Computed properties of Cs3TlCd2Ti2O8 (P-4)

This crystal was built from K2CdTiO4 (I-4; itself a constructed crystal) by replacing K by Cs, then replacing 25% of the Cs by Tl in an ordered pattern.

Method
VASP relaxed the cell in HSE06, with PBE PAW potentials (O, Ti_sv, Cd, Cs_sv, Tl_d), a 520 eV cutoff, Gaussian smearing of 0.02 eV, 25% exact exchange screened at 0.2 1/Å, and energies, forces and stresses corrected to twice the k-points along each axis by r2SCAN's change. A copy was also relaxed with r2SCAN (VASP).

Computing times, on virtual CPUs of a shared AMD EPYC server
Method | k-points | One run
HSE06 (VASP) | 2×2×2 | not given
r2SCAN (VASP) | 4×4×3 | not given
r2SCAN50+SOC (our DFT code) | 2×2×2 | 3.1 min on 4 CPUs
One run is the wall time to compute the 16-atom cell from scratch, at fixed geometry with those k-points, plus any analysis of its bands, orbitals and charges, which differs between methods. Semilocal runs correct the energies, forces and stresses of HSE06 (VASP) for a coarse k-mesh, and a single run's time leaves them out.

A machine-learned potential finds that this structure, once disturbed, distorts and gains at least 14 meV per atom. Spin-orbit coupling is left out of the properties listed below, though the crystal holds Tl. Optical values are for the mean permittivity over polarisations, from direct transitions, broadened by 0.1 eV or more, and lack excitons, local fields and phonons. They have a k-mesh of their own (6×6×4), which can leave them a few per cent off. For HSE06 they come from its own bands, often on a coarser mesh. The onset of absorption is not the band gap. In tests on known crystals, it was typically 23% too low in PBEsol and 8% too low in r2SCAN, but 9% too high with the hybrid HSE06. The HSE06 k-mesh is coarse, which can put its gap about 0.1 eV off.

Structure
data_Cs3TlCd2Ti2O8
_symmetry_space_group_name_H-M 'P-4'
_symmetry_Int_Tables_number 81
_cell_length_a 6.136
_cell_length_b 6.136
_cell_length_c 8.505
_cell_angle_alpha 90
_cell_angle_beta 90
_cell_angle_gamma 90
loop_
_atom_site_label
_atom_site_fract_x
_atom_site_fract_y
_atom_site_fract_z
O1 0.1122 0.2824 0.3642
O2 0.2134 0.6209 0.1236
Tl1 0 0 0
Cs1 0.5 0.5 0.5
Cs2 0.5 0 0.2401
Ti1 0 0.5 0.2446
Cd1 0 0 0.5
Cd2 0.5 0.5 0

Properties
Band gap (eV): HSE06 gives 4.09, r2SCAN gives 3.24
Formation energy (eV/atom): HSE06 gives −2.020, r2SCAN gives −2.157
Volume per atom (Å³): HSE06 gives 20.02, r2SCAN gives 19.80
Onset of strong absorption (10 per μm), in eV: HSE06 gives 4.84, r2SCAN gives 4.09

In HSE06 the gap is indirect; the valence edge is mainly O p. r2SCAN50 typically makes a semiconductor's gap 2.2 eV too wide. The hybrid r2SCAN50+SOC in our DFT code disagrees on the band gap, giving 6.72 eV. mBJ in the program VASP has no result, as it failed a test of convergence.

Stability
At 0 K, PBEsol in the program VASP finds it unstable, with imaginary vibration at the zone centre (down to 32i cm⁻¹).